Relaxed surfaces of Fe10GaAl5 (I422)

Miller indices refer to the conventional cell with roughly a = 9.2 Å, c = 4.7 Å. A slab's termination, or an adsorbate's site, needn't be the most stable one. Unless it was free, the lattice is the bulk crystal's, which may come from another functional.

A (001) slab (25 Al, 50 Fe and 5 Ga atoms, net moment 123.1 μB), relaxed in r2SCAN with the first 20 atoms held:
80
Lattice="9.3065 0 0 0 9.3065 0 0 0 25.8015" pbc="T T F"
Ga 0 0 11.735
Fe 4.653 0 11.735
Fe 0 4.653 11.735
Al 4.653 4.653 11.735
Fe 7.11 0.657 12.892
Al 3.051 1.602 12.901
Fe 0.657 2.196 12.892
Fe 5.31 2.457 12.91
Al 7.704 3.051 12.901
Fe 2.457 3.996 12.91
Fe 6.849 5.31 12.91
Al 1.602 6.256 12.901
Fe 3.996 6.849 12.91
Fe 8.649 7.11 12.892
Al 6.256 7.704 12.901
Fe 2.196 8.649 12.892
Al 0 0 14.067
Fe 4.653 0 14.067
Fe 0 4.653 14.067
Ga 4.653 4.653 14.067
Ga 0 0 6.885
Fe 0 4.653 7.125
Al 2.812 1.27 8.062
Al 6.495 8.036 8.062
Al 7.412 3.334 8.174
Al 1.895 5.973 8.174
Fe 0.405 2.297 8.277
Fe 8.902 7.01 8.277
Fe 5.073 2.277 8.418
Fe 4.233 7.03 8.418
Fe 7.256 0.976 8.57
Fe 2.468 3.628 8.557
Fe 6.839 5.678 8.557
Fe 2.05 8.33 8.57
Ga 4.653 4.653 9.009
Fe 4.653 0 9.278
Al 0 0 9.354
Fe 0 4.653 9.392
Fe 8.475 2.135 10.483
Fe 3.832 2.587 10.463
Fe 5.475 6.719 10.463
Fe 0.832 7.172 10.483
Fe 2.25 0.552 10.584
Fe 6.87 4.125 10.6
Fe 2.436 5.181 10.6
Fe 7.057 8.755 10.584
Al 6.09 1.714 10.687
Al 1.44 2.938 10.699
Al 7.867 6.368 10.699
Al 3.216 7.592 10.687
Al 6.097 1.7 15.13
Al 1.434 2.937 15.084
Al 7.873 6.369 15.084
Al 3.209 7.606 15.13
Fe 6.859 4.127 15.195
Fe 2.447 5.18 15.195
Fe 2.259 0.571 15.259
Fe 8.471 2.146 15.331
Fe 3.838 2.6 15.337
Fe 5.468 6.706 15.337
Fe 0.836 7.16 15.331
Fe 7.048 8.735 15.259
Ga 0 0 16.436
Fe 0 4.653 16.406
Fe 4.653 0 16.538
Al 4.653 4.653 16.771
Fe 2.468 3.575 17.233
Fe 6.839 5.732 17.233
Fe 7.273 0.993 17.252
Fe 2.034 8.314 17.252
Fe 5.057 2.253 17.403
Fe 4.249 7.054 17.403
Fe 0.385 2.306 17.526
Fe 8.922 7.001 17.526
Al 7.371 3.368 17.624
Al 1.936 5.939 17.624
Al 2.8 1.237 17.838
Al 6.507 8.069 17.838
Fe 0 4.653 18.671
Al 0 0 18.878

A (101) slab (15 Al, 30 Fe and 3 Ga atoms, net moment 73.4 μB), relaxed in r2SCAN with the first 18 atoms held:
48
Lattice="6.9817 0 0 0.7791 6.9381 0 0 0 26.0613" pbc="T T F"
Fe 5.467 1.591 10.651
Fe 3.067 6.038 11.24
Al 6.406 3.577 11.656
Fe 1.412 2.144 11.93
Ga 0 0 11.98
Fe 3.88 3.469 11.98
Fe 5.473 5.774 12.03
Al 3.491 0.971 12.305
Fe 1.418 4.564 12.72
Fe 5.57 1.683 13.309
Al 3.491 5.27 13.741
Fe 1.515 0.473 13.999
Fe 3.101 2.773 14.065
Fe 5.563 4.092 14.132
Al 6.982 6.242 14.065
Al 0.576 2.664 14.39
Fe 3.908 0.198 14.821
Fe 1.509 4.645 15.41
Ga 1.353 1.67 7.43
Fe 3.646 0.686 7.57
Al 0.869 4.693 7.609
Fe 5.325 5.14 7.732
Al 5.347 2.463 7.798
Fe 3.11 3.504 7.903
Fe 6.164 0.079 8.072
Fe 2.883 5.921 8.535
Fe 7.109 2.999 9.306
Fe 3.106 1.857 9.749
Al 4.959 6.578 9.746
Al 0.874 0.7 9.8
Fe 4.712 4.068 9.777
Fe 7.133 5.53 10.015
Al 2.128 4.05 10.241
Al 4.783 2.177 15.829
Fe 6.798 0.762 16.043
Ga 6.116 5.592 16.245
Fe 2.229 2.208 16.294
Fe 3.909 4.431 16.296
Al 2.76 6.631 16.291
Fe 6.78 3.279 16.64
Fe 4.059 0.292 17.555
Fe 0.767 6.207 17.996
Fe 3.782 2.783 18.15
Fe 1.627 1.093 18.337
Al 1.465 3.756 18.33
Al 6.07 1.633 18.441
Fe 3.221 5.515 18.445
Al 5.586 4.595 18.57

A (110) slab (20 Al, 40 Fe and 4 Ga atoms, net moment 98.7 μB), relaxed in r2SCAN:
64
Lattice="4.6646 0 0 0 13.1613 0 0 0 27.3013" pbc="T T F"
Ga 0 0 7.489
Al 0 6.581 7.687
Al 3.295 3.19 7.873
Al 1.37 9.972 7.873
Fe 0.925 4.349 8.123
Fe 3.74 8.812 8.123
Fe 1.037 2.034 8.254
Fe 3.628 11.127 8.254
Fe 3.036 5.38 9.12
Fe 1.629 7.782 9.12
Fe 3.116 1.047 9.228
Fe 1.548 12.114 9.228
Fe 4.378 3.294 10.23
Fe 0.287 9.867 10.23
Al 0.793 5.532 10.288
Al 3.872 7.629 10.288
Fe 2.059 3.281 10.372
Fe 2.605 9.88 10.372
Al 0.792 1.068 10.475
Al 3.872 12.093 10.475
Fe 3.146 5.579 11.584
Fe 1.518 7.582 11.584
Fe 3.127 0.983 11.698
Fe 1.538 12.179 11.698
Al 3.499 3.269 12.542
Al 1.166 9.893 12.542
Fe 1.144 4.521 12.558
Fe 3.52 8.64 12.558
Fe 1.147 2.054 12.681
Fe 3.518 11.107 12.681
Ga 0 6.581 13.348
Al 0 0 13.461
Al 2.332 6.581 13.841
Ga 2.332 0 13.954
Fe 3.479 4.526 14.62
Fe 1.185 8.635 14.62
Fe 3.477 2.06 14.743
Fe 1.188 11.102 14.743
Al 1.166 3.312 14.76
Al 3.498 9.849 14.76
Fe 0.795 5.598 15.603
Fe 3.87 7.563 15.603
Fe 0.814 1.002 15.717
Fe 3.851 12.16 15.717
Al 3.125 5.513 16.826
Al 1.54 7.649 16.826
Fe 4.392 3.299 16.93
Fe 0.273 9.862 16.93
Al 3.125 1.049 17.013
Al 1.539 12.113 17.013
Fe 2.046 3.286 17.071
Fe 2.619 9.875 17.071
Fe 0.784 5.534 18.074
Fe 3.881 7.627 18.074
Fe 0.703 1.201 18.181
Fe 3.961 11.96 18.181
Fe 3.369 4.546 19.047
Fe 1.295 8.615 19.047
Fe 3.257 2.232 19.178
Fe 1.408 10.93 19.178
Al 0.963 3.391 19.428
Al 3.702 9.77 19.428
Al 2.332 0 19.614
Ga 2.332 6.581 19.812

A (100) slab (15 Al, 30 Fe and 3 Ga atoms, net moment 75.7 μB), relaxed in r2SCAN:
48
Lattice="4.6646 0 0 0 9.3065 0 0 0 28.3607" pbc="T T F"
Fe 1.217 0.652 7.284
Fe 3.447 8.654 7.284
Al 3.562 1.789 7.869
Al 1.102 7.517 7.869
Fe 1.218 2.402 8.926
Al 0 4.653 8.861
Fe 3.447 6.905 8.926
Ga 2.332 4.653 9.25
Fe 2.332 0 9.477
Fe 0 0 9.613
Fe 3.602 2.571 10.205
Fe 1.063 6.736 10.205
Al 1.292 1.568 11.184
Al 3.373 7.739 11.184
Fe 1.077 4.014 11.405
Fe 3.587 5.292 11.405
Fe 3.59 0.699 12.022
Fe 1.075 8.608 12.022
Al 3.419 3.124 12.548
Al 1.245 6.182 12.548
Fe 1.119 2.234 13.565
Fe 3.545 7.072 13.565
Ga 0 0 14.18
Al 2.332 0 14.18
Fe 0 4.653 14.18
Fe 2.332 4.653 14.18
Fe 3.545 2.234 14.796
Fe 1.119 7.072 14.796
Al 1.245 3.124 15.813
Al 3.419 6.182 15.813
Fe 1.075 0.699 16.339
Fe 3.59 8.608 16.339
Fe 3.587 4.014 16.956
Fe 1.077 5.292 16.956
Al 3.373 1.568 17.177
Al 1.292 7.739 17.177
Fe 1.063 2.571 18.155
Fe 3.602 6.736 18.155
Fe 0 0 18.748
Fe 2.332 0 18.884
Ga 2.332 4.653 19.111
Fe 3.447 2.402 19.435
Fe 1.218 6.905 19.435
Al 0 4.653 19.5
Al 1.102 1.789 20.492
Al 3.562 7.517 20.492
Fe 3.447 0.652 21.077
Fe 1.217 8.654 21.077

A (110) slab (10 Al, 20 Fe and 2 Ga atoms, net moment 49.3 μB), relaxed in r2SCAN with the first 12 atoms held:
32
Lattice="4.6646 0 0 2.3323 6.5807 0 0 0 26.2773" pbc="T T F"
Fe 3.489 1.088 11.633
Fe 3.507 5.492 11.633
Fe 1.175 2.018 12.562
Al 3.498 3.29 12.627
Fe 5.822 4.563 12.562
Al 0 0 13.651
Ga 2.332 0 13.651
Fe 3.489 2.018 14.739
Al 1.166 3.29 14.675
Fe 3.507 4.563 14.739
Fe 1.175 1.088 15.668
Fe 5.822 5.492 15.668
Ga 0 0 7.06
Al 2.332 0 7.134
Al 3.498 3.29 7.905
Fe 1.157 2.072 8.188
Fe 5.84 4.509 8.188
Fe 3.493 1.174 9.125
Fe 3.504 5.406 9.125
Al 1.157 1.004 10.347
Fe 2.338 3.287 10.329
Fe 4.659 3.294 10.329
Al 5.84 5.577 10.347
Al 3.543 1.006 16.962
Fe 2.325 3.262 16.962
Fe 4.672 3.318 16.962
Al 3.454 5.575 16.962
Fe 1.215 1.187 18.143
Fe 5.782 5.394 18.143
Fe 3.505 2.102 19.109
Fe 3.492 4.479 19.109
Al 1.166 3.29 19.434

A (321) slab (25 Al, 50 Fe and 5 Ga atoms, net moment 125.9 μB), relaxed in r2SCAN with the first 30 atoms held:
80
Lattice="6.9817 0 0 3.0862 12.8109 0 0 0 24.8041" pbc="T T F"
Fe 5.57 1.66 10.48
Al 4.848 4.226 10.533
Fe 4.005 6.755 10.563
Fe 2.322 4.519 10.708
Fe 2.356 8.837 10.727
Al 3.865 10.925 10.708
Al 3.491 0.526 10.959
Al 7.356 10.399 11.587
Ga 0 0 11.837
Fe 1.515 2.073 11.81
Fe 1.543 6.405 11.837
Fe 6.836 4.185 11.991
Al 5.999 6.699 12.013
Fe 5.284 9.25 12.057
Fe 3.908 2.817 12.256
Fe 5.374 11.894 12.557
Fe 4.011 5.432 12.738
Al 3.29 7.998 12.791
Fe 9.429 10.527 12.822
Al 6.203 1.886 12.967
Fe 7.746 8.292 12.967
Fe 7.78 12.609 12.985
Al 1.933 4.298 13.217
Al 2.712 1.36 13.845
Ga 5.424 3.772 14.096
Fe 6.939 5.845 14.069
Fe 6.967 10.178 14.096
Fe 5.277 7.957 14.25
Fe 0.639 0.211 14.315
Al 4.441 10.471 14.272
Fe 8.098 6.627 7.111
Al 3.573 3.179 7.212
Ga 6.279 4.762 7.301
Al 5.117 12.23 7.415
Fe 5.661 9.715 7.51
Fe 1.486 1.934 7.744
Fe 7.622 11.422 7.66
Al 6.411 0.319 7.818
Fe 3.373 7.91 7.884
Al 5.798 7.15 8.116
Fe 1.628 4.449 8.152
Fe 5.684 2.664 8.31
Al 8.101 9.114 8.279
Fe 3.242 10.638 8.326
Fe 3.921 0.81 8.394
Fe 3.902 5.383 8.466
Al 1.882 6.715 9.398
Fe 6.1 11.084 9.476
Ga 4.701 8.913 9.625
Fe 1.254 0.493 9.714
Fe 3.05 2.588 9.657
Al 7.511 3.058 9.837
Fe 6.828 5.531 9.885
Fe 8.615 11.852 9.874
Fe 6.962 8.152 10.358
Fe 2.329 6.551 14.455
Fe 7.657 2.86 14.942
Fe 2.485 9.123 14.954
Al 8.764 11.619 14.987
Fe 4.955 1.379 15.105
Al 4.589 5.8 15.185
Fe 6.245 12.108 15.152
Fe 3.199 3.609 15.332
Al 7.39 7.967 15.389
Fe 5.382 9.3 16.32
Fe 2.277 1.079 16.406
Fe 6.004 4.05 16.492
Al 8.148 5.528 16.456
Fe 3.623 12.067 16.476
Fe 7.644 10.22 16.656
Ga 3.552 7.523 16.826
Fe 5.941 6.765 16.938
Al 6.763 1.575 17.008
Fe 7.805 12.738 17.072
Fe 1.663 3.261 17.161
Fe 3.596 4.975 17.278
Al 4.155 2.456 17.409
Al 3.012 9.945 17.466
Fe 8.202 8.027 17.648
Al 5.7 11.493 17.593

A (211) slab (20 Al, 40 Fe and 4 Ga atoms, net moment 98.7 μB), relaxed in r2SCAN with the first 22 atoms held:
64
Lattice="6.9817 0 0 -2.3373 9.3166 0 0 0 26.665" pbc="T T F"
Fe 4.005 6.862 11.404
Fe 1.515 2.018 11.479
Fe -0.049 8.253 11.479
Fe 3.908 2.632 12.092
Fe 2.356 8.843 12.068
Fe -0.146 4.023 12.167
Al 6.203 1.556 12.556
Fe 1.543 6.214 12.556
Al -0.983 6.457 12.798
Fe 4.011 5.052 13.194
Al 2.712 0.833 13.281
Al 1.933 3.836 13.384
Fe -1.698 8.921 13.459
Al 3.29 7.528 13.867
Ga 5.424 3.112 14.109
Fe 0.764 7.771 14.109
Fe 4.784 0.658 14.51
Fe 0.73 2.049 14.585
Fe -0.043 5.13 14.585
Fe 3.135 2.639 15.173
Fe 2.35 5.744 15.198
Fe -1.704 7.135 15.273
Al 3.527 4.068 7.111
Al 6.343 1.367 7.633
Fe 1.455 2.799 7.551
Ga -0.639 5.956 7.765
Fe 3.837 1.472 7.943
Fe 5.587 3.697 8.293
Fe 1.598 5.183 8.388
Fe 0.585 8.35 8.531
Al -1.835 7.859 8.891
Fe 3.908 5.694 9
Fe 1.349 0.963 9.086
Fe 2.964 9.052 9.165
Fe 3.082 3.118 9.438
Al 0.526 3.511 9.806
Al 1.951 7.028 10.131
Fe 5.587 1.952 10.152
Al 3.42 0.817 10.373
Fe -0.245 5.992 10.38
Al 4.884 4.401 10.761
Fe 2.39 4.685 11.037
Ga -2.281 9.238 10.965
Fe -0.095 9.257 15.64
Al 6.755 0.244 15.939
Al 4.564 4.836 15.904
Al 1.265 3.845 16.325
Fe 2.561 7.921 16.303
Al 0.359 6.855 16.414
Fe 5.972 2.78 16.557
Al 4.167 1.054 16.844
Fe 1.602 1.536 17.245
Fe 3.397 3.401 17.708
Fe -0.542 4.97 17.676
Fe -1.634 8.039 17.659
Fe 2.056 5.823 17.814
Fe 0.7 8.602 18.128
Fe 6.266 1.117 18.389
Ga 4.361 5.796 18.629
Fe 0.897 3.238 18.738
Al 3.023 8.141 18.882
Al 5.413 3.313 19.25
Fe 3.77 1.312 19.269
Al 1.353 0.5 19.513

A (112) slab (25 Al, 50 Fe and 5 Ga atoms, net moment 126.5 μB), relaxed in r2SCAN:
80
Lattice="6.9817 0 0 0 13.1613 0 0 0 25.1315" pbc="T T F"
Fe 4.57 3.291 7.148
Ga 6.375 12.488 7.531
Al 1.013 10.071 7.633
Fe 0.989 4.416 7.71
Al 6.818 6.739 7.746
Fe 0.839 1.681 7.826
Al 3.391 5.495 7.809
Al 3.342 1.136 7.875
Fe 2.137 7.721 8.031
Fe 1.708 12.435 8.288
Al 5.372 9.876 8.575
Fe 5.636 4.677 8.722
Fe 5.557 1.958 8.777
Fe 4.531 7.393 8.849
Fe 4.307 12.244 8.865
Fe 2.963 3.34 9.006
Fe 2.974 9.947 9.146
Fe 0.43 8.559 9.648
Fe 1.592 5.652 9.675
Al 0.436 3.355 9.903
Fe 0.352 10.924 9.946
Fe 1.745 1.248 9.981
Al 6.482 0.099 10.143
Ga 6.329 6.435 10.311
Al 2.68 7.724 10.505
Al 2.541 12.103 10.574
Fe 4.059 0.926 10.664
Fe 3.948 5.609 10.661
Al 4.829 3.294 10.83
Fe 4.961 8.655 10.815
Fe 4.924 11.249 10.976
Fe 2.396 3.234 11.445
Fe 2.177 9.887 11.437
Fe 6.754 2.108 12.058
Fe 6.607 4.615 12.081
Fe 0.774 7.592 12.125
Al 6.704 9.776 12.137
Fe 0.617 12.03 12.19
Al 1.933 0.972 12.566
Al 1.933 5.465 12.566
Al 5.424 6.846 12.566
Ga 5.424 13.159 12.566
Fe 3.249 12.03 12.941
Fe 3.091 7.592 13.007
Al 4.143 9.776 12.995
Fe 4.093 2.108 13.073
Fe 4.24 4.615 13.05
Fe 1.47 3.234 13.687
Fe 1.688 9.887 13.695
Fe 5.923 11.249 14.156
Al 6.018 3.294 14.302
Fe 5.886 8.655 14.317
Fe 6.788 0.926 14.468
Fe 6.899 5.609 14.471
Al 1.186 7.724 14.626
Al 1.324 12.103 14.557
Ga 4.518 6.435 14.821
Al 4.365 0.099 14.988
Fe 2.121 1.248 15.151
Al 3.429 3.355 15.228
Fe 3.513 10.924 15.185
Fe 2.274 5.652 15.456
Fe 3.435 8.559 15.484
Fe 0.891 9.947 15.986
Fe 0.902 3.34 16.126
Fe 6.316 7.393 16.283
Fe 6.54 12.244 16.267
Fe 5.29 1.958 16.355
Fe 5.211 4.677 16.409
Al 5.475 9.876 16.556
Fe 2.157 12.435 16.843
Fe 1.728 7.721 17.101
Al 0.524 1.136 17.256
Fe 3.026 1.681 17.305
Al 0.474 5.495 17.323
Fe 2.877 4.416 17.421
Al 4.029 6.739 17.385
Al 2.853 10.071 17.498
Ga 4.472 12.488 17.6
Fe 6.277 3.291 17.984

A (112) slab (25 Al, 50 Fe and 5 Ga atoms, net moment 124.8 μB), relaxed in r2SCAN with the first 32 atoms held:
80
Lattice="6.9817 0 0 0 13.1613 0 0 0 24.7894" pbc="T T F"
Al 6.203 0 10.367
Ga 6.203 6.581 10.367
Al 2.712 7.605 10.367
Al 2.712 12.137 10.367
Fe 3.908 1.088 10.801
Fe 3.914 5.492 10.784
Al 4.848 3.29 11.125
Fe 4.79 8.598 11.095
Fe 4.784 11.144 11.112
Fe 2.322 3.29 11.467
Fe 2.322 9.871 11.467
Fe 6.836 2.018 11.839
Fe 6.842 4.563 11.822
Al 6.778 9.871 11.809
Fe 0.736 7.669 12.132
Fe 0.73 12.073 12.149
Ga 5.424 0 12.566
Al 1.933 1.024 12.566
Al 1.933 5.557 12.566
Al 5.424 6.581 12.566
Fe 3.129 7.669 12.999
Fe 3.135 12.073 12.982
Fe 4.011 2.018 13.293
Fe 4.005 4.563 13.31
Al 4.069 9.871 13.323
Fe 1.543 3.29 13.665
Fe 1.543 9.871 13.665
Al 5.999 3.29 14.007
Fe 6.057 8.598 14.037
Fe 6.063 11.144 14.02
Fe 6.939 1.088 14.33
Fe 6.933 5.492 14.347
Fe 3.696 8.781 7.13
Fe 4.633 3.19 7.312
Al 1.201 9.581 7.516
Fe 1.058 4.773 7.743
Al 6.595 6.962 7.698
Fe 1.118 2.061 7.799
Fe 2.204 11.848 7.901
Ga 0.001 13.037 7.875
Al 3.485 5.421 7.951
Fe 1.974 7.308 8.043
Al 3.42 0.927 8.201
Fe 5.662 4.705 8.847
Fe 4.533 7.448 8.823
Al 5.559 9.692 8.821
Fe 4.702 12.006 8.755
Fe 5.695 1.864 8.89
Fe 3.062 3.249 9.134
Fe 3.119 9.895 9.163
Fe 0.527 11.101 9.541
Al 0.476 3.335 9.79
Fe 0.588 8.567 9.759
Fe 1.464 5.588 9.908
Fe 1.466 1.103 9.978
Al 1.209 7.613 14.554
Ga 4.536 6.563 14.849
Al 1.257 12.09 14.762
Al 4.624 0.029 14.872
Fe 2.383 1.08 15.145
Fe 2.315 5.542 15.28
Al 3.373 3.308 15.354
Fe 3.236 8.588 15.381
Fe 3.457 11.083 15.626
Fe 0.698 3.069 15.949
Fe 0.842 9.794 15.987
Fe 5.31 4.652 16.238
Fe 6.465 7.238 16.219
Fe 5.243 2.048 16.324
Al 5.381 9.523 16.358
Fe 6.17 11.867 16.368
Al 0.405 0.805 16.928
Fe 1.856 7.311 16.975
Al 0.524 5.184 17.2
Fe 1.746 11.831 17.237
Fe 2.595 2.008 17.321
Ga 3.961 13.078 17.334
Fe 2.969 4.672 17.419
Al 4.255 6.944 17.418
Al 2.769 9.561 17.616

A (310) slab (20 Al, 40 Fe and 4 Ga atoms, net moment 100.5 μB), relaxed in r2SCAN with the first 24 atoms held:
64
Lattice="4.6646 0 0 2.3323 14.7148 0 0 0 25.6613" pbc="T T F"
Fe 1.157 2.872 10.986
Al 1.166 0.458 11.082
Al 1.166 5.33 11.18
Fe 5.822 9.481 11.567
Al 2.332 11.772 11.638
Ga 4.665 11.772 11.638
Fe 5.822 14.063 11.709
Al 3.498 3.498 12.096
Al 3.498 8.371 12.194
Fe 3.489 5.957 12.29
Fe 1.175 7.204 12.705
Fe 3.507 13.647 12.956
Fe 2.332 1.471 13.109
Fe 4.665 1.471 13.109
Fe 1.175 4.01 13.263
Fe 3.507 10.454 13.514
Fe 5.822 11.701 13.929
Al 5.831 9.287 14.025
Al 5.831 14.159 14.123
Fe 3.489 3.595 14.51
Ga 2.332 5.886 14.581
Al 4.665 5.886 14.581
Fe 3.489 8.177 14.652
Al 3.498 12.327 15.039
Fe 5.775 11.049 7.083
Fe 3.463 0.935 7.384
Fe 2.282 13.267 7.436
Fe 4.643 13.276 7.455
Fe 1.216 7.334 7.68
Al 3.538 6.12 7.992
Al 3.447 11.095 8.026
Ga 4.679 3.079 8.208
Fe 3.565 8.58 8.217
Fe 1.115 0.631 8.49
Al 2.335 2.926 8.681
Fe 1.196 5.246 8.81
Al 5.898 9.373 9.039
Fe 5.8 11.813 9.386
Al 5.803 14.286 9.373
Fe 3.484 13.011 9.746
Fe 3.554 4.725 9.989
Fe 2.369 7.298 10.147
Fe 4.689 7.354 10.154
Fe 3.541 9.922 10.279
Fe 3.575 1.691 10.553
Al 1.266 2.445 15.145
Fe 1.18 0.02 15.324
Fe 3.652 1.373 15.512
Fe 1.345 7.754 15.936
Fe 2.467 10.218 16.019
Fe 4.794 10.43 16.084
Fe 5.872 13.029 16.216
Fe 5.233 4.389 16.479
Fe 3.232 5.828 16.824
Al 2.812 3.369 17.187
Al 3.718 8.227 17.165
Fe 4.953 2.053 17.439
Fe 3.84 12.453 17.412
Al 2.453 0.557 17.547
Al 5.582 6.343 17.929
Fe 6.063 9.016 17.992
Ga 2.448 14.347 17.993
Al 6.176 11.537 18.182
Fe 3.832 10.323 18.434

A (210) slab (25 Al, 50 Fe and 5 Ga atoms, net moment 126.8 μB), relaxed in r2SCAN with the first 32 atoms held:
80
Lattice="4.6646 0 0 0 20.8099 0 0 0 25.4666" pbc="T T F"
Al 1.166 10.474 11.026
Fe 3.507 5.832 11.232
Fe 3.507 2.592 11.332
Fe 3.489 16.471 11.349
Fe 1.157 12.88 11.566
Al 1.166 1.364 11.674
Fe 0 8.324 11.743
Fe 2.332 8.324 11.743
Al 0 18.729 11.743
Ga 2.332 18.729 11.743
Al 1.166 15.284 11.812
Fe 1.157 3.768 11.92
Fe 3.489 0.177 12.137
Fe 3.507 14.056 12.154
Fe 3.507 10.816 12.254
Al 1.166 6.174 12.46
Al 3.498 4.231 13.107
Fe 1.175 20.399 13.313
Fe 1.157 10.228 13.43
Fe 1.175 17.159 13.413
Fe 3.489 6.637 13.647
Fe 0 2.081 13.824
Fe 2.332 2.081 13.824
Ga 0 12.486 13.824
Al 2.332 12.486 13.824
Al 3.498 15.931 13.755
Al 3.498 9.041 13.893
Fe 3.489 18.335 14.001
Fe 1.175 7.813 14.235
Fe 1.157 14.744 14.218
Fe 1.175 4.573 14.335
Al 3.498 20.741 14.541
Fe 3.549 18.665 7.12
Fe 3.273 14.851 7.243
Al 0.926 13.619 7.341
Al 0.063 10.604 7.541
Ga 2.393 10.078 7.606
Fe 0.027 20.804 7.801
Fe 2.386 20.806 7.79
Fe 1.006 16.042 7.899
Fe 3.287 12.613 8.005
Fe 3.458 2.366 8.098
Al 1.207 18.56 8.057
Al 3.36 16.714 8.814
Fe 1.156 1.904 9.141
Fe 1.179 12.087 9.221
Ga 0 4.29 9.339
Fe 1.089 8.782 9.304
Al 3.425 7.538 9.458
Fe 3.516 19.07 9.514
Fe 2.249 14.473 9.607
Al 2.322 4.205 9.658
Fe 4.579 14.604 9.706
Al 3.512 0.701 9.846
Fe 3.512 9.952 9.899
Fe 1.175 20.217 10.033
Fe 1.099 6.49 10.093
Fe 1.081 17.095 10.127
Al 3.511 12.385 10.381
Al 1.134 18.84 15.194
Fe 3.621 14.138 15.412
Fe 3.72 3.805 15.457
Fe 2.92 10.731 15.547
Fe 1.204 0.475 15.621
Fe 0.053 16.626 15.887
Fe 2.379 16.732 15.911
Al 0.079 6.418 15.976
Fe 2.786 8.124 16.022
Al 0.546 9.577 16.012
Fe 0.884 12.054 16.047
Al 1.352 2.895 16.166
Fe 3.645 1.581 16.331
Ga 2.413 5.648 16.331
Fe 3.482 19.081 16.363
Al 1.287 14.426 16.704
Al 3.216 12.489 17.224
Fe 3.621 15.067 17.632
Fe 1.246 18.618 17.609
Fe 1.276 16.335 18.215
Al 3.6 17.489 18.242

A (210) slab (25 Al, 50 Fe and 5 Ga atoms, net moment 126.1 μB), relaxed in r2SCAN with the first 24 atoms held:
80
Lattice="4.6646 0 0 0 20.8099 0 0 0 23.8973" pbc="T T F"
Fe 3.489 0.177 10.262
Fe 3.507 14.056 10.278
Fe 3.507 10.816 10.379
Al 1.166 6.174 10.584
Al 3.498 4.231 11.232
Fe 1.175 20.399 11.438
Fe 1.175 17.159 11.538
Fe 1.157 10.228 11.554
Fe 3.489 6.637 11.771
Fe 0 2.081 11.949
Fe 2.332 2.081 11.949
Ga 0 12.486 11.949
Al 2.332 12.486 11.949
Al 3.498 15.931 11.88
Al 3.498 9.041 12.018
Fe 3.489 18.335 12.126
Fe 1.157 14.744 12.343
Fe 1.175 7.813 12.359
Fe 1.175 4.573 12.46
Al 3.498 20.741 12.665
Al 1.166 18.798 13.313
Fe 3.507 14.156 13.519
Fe 3.489 3.985 13.635
Fe 3.507 10.916 13.619
Al 3.258 16.47 6.817
Fe 1.077 12.472 7.336
Fe 0.267 1.893 7.543
Ga 0.058 4.392 7.535
Fe 1.409 8.627 7.466
Al 3.752 7.384 7.574
Al 2.826 0.544 7.657
Al 2.382 3.43 7.659
Fe 3.452 18.754 7.72
Fe 4.57 14.613 7.933
Fe 2.235 14.561 7.993
Fe 3.659 9.818 8.128
Fe 0.885 17.17 8.085
Fe 1.407 6.344 8.201
Al 3.428 12.359 8.346
Fe 0.601 20.291 8.304
Al 1.293 10.513 9.032
Fe 3.479 5.632 9.289
Fe 3.354 16.468 9.348
Fe 3.672 2.513 9.558
Fe 1.131 12.911 9.709
Al 1.278 1.376 9.772
Fe 2.426 8.206 9.803
Ga 2.203 18.786 9.785
Fe 0.09 8.397 9.907
Fe 1.211 3.805 10.006
Al 1.068 15.388 9.961
Al 4.554 18.63 9.994
Fe 1.211 0.357 13.891
Al 4.554 6.342 13.903
Al 1.068 9.584 13.936
Fe 0.09 16.575 13.99
Al 1.278 2.786 14.125
Ga 2.203 6.186 14.113
Fe 2.426 16.765 14.095
Fe 1.131 12.061 14.189
Fe 3.672 1.649 14.339
Fe 3.354 8.504 14.549
Fe 3.479 19.34 14.608
Al 1.293 14.459 14.866
Fe 0.601 4.681 15.594
Al 3.428 12.613 15.552
Fe 1.407 18.628 15.696
Fe 0.885 7.802 15.812
Fe 3.659 15.154 15.769
Fe 2.235 10.411 15.904
Fe 4.57 10.358 15.964
Al 2.382 0.732 16.238
Al 2.826 3.618 16.24
Fe 3.452 6.218 16.178
Al 3.752 17.588 16.323
Fe 0.267 2.269 16.355
Fe 1.409 16.345 16.431
Ga 0.058 20.579 16.363
Fe 1.077 12.499 16.561
Al 3.258 8.502 17.08

A (301) slab (20 Al, 40 Fe and 4 Ga atoms, net moment 99.5 μB), relaxed in r2SCAN with the first 26 atoms held:
64
Lattice="9.3065 0 0 4.6532 8.4029 0 0 0 24.3867" pbc="T T F"
Ga 0 0 10.256
Fe 4.653 0 10.256
Fe 7.11 1.327 10.35
Fe 8.649 4.137 10.37
Al 6.256 3.8 10.859
Al 7.704 6.544 10.945
Fe 2.196 0.6 11.444
Fe 5.31 6.223 11.444
Fe 4.653 1.942 11.548
Al 9.306 1.942 11.548
Fe 2.196 3.285 11.651
Fe 9.964 6.064 11.651
Al 6.256 0.084 12.236
Al 12.357 5.742 12.151
Fe 7.11 2.557 12.746
Fe 13.303 8.15 12.725
Fe 4.653 3.884 12.839
Ga 9.306 3.884 12.839
Fe 7.11 5.211 12.933
Fe 8.649 8.021 12.953
Al 6.256 7.685 13.442
Al 3.051 2.026 13.528
Fe 9.964 1.704 14.027
Fe 11.503 4.484 14.027
Fe 4.653 5.826 14.131
Al 9.306 5.826 14.131
Al 1.687 1.508 7.2
Ga 5.291 4.117 7.498
Fe 9.678 4.201 7.714
Fe 3.932 0.377 7.798
Fe 11.717 6.066 7.831
Fe 8.834 0.391 7.93
Fe 2.896 3.678 7.897
Al 6.335 0.087 8.187
Al 7.562 2.758 8.239
Fe 7.144 5.308 8.733
Al 4.762 6.33 8.689
Fe 9.315 6.443 8.85
Fe 5.227 2.199 9.03
Fe 6.774 7.922 9.01
Fe 9.805 2.291 9.195
Al 2.935 1.931 9.623
Al 10.925 4.74 9.775
Fe 3.984 4.263 10.118
Fe 11.831 7.1 10.112
Fe 5.316 1.493 14.338
Fe 11.42 7.159 14.281
Al 7.711 1.079 14.599
Al 6.368 3.916 14.755
Fe 8.817 3.536 15.205
Fe 4.084 3.605 15.344
Fe 7.152 6.301 15.382
Fe 2.183 0.542 15.629
Fe 4.652 7.77 15.551
Ga 9.135 7.817 15.749
Al 1.776 3.075 16.169
Al 12.27 5.756 16.179
Fe 6.507 2.227 16.468
Fe 9.784 5.435 16.458
Fe 11.462 8.227 16.545
Fe 5.358 5.388 16.593
Fe 8.981 1.604 16.659
Al 4.148 1.662 16.861
Al 7.643 4.357 17.199
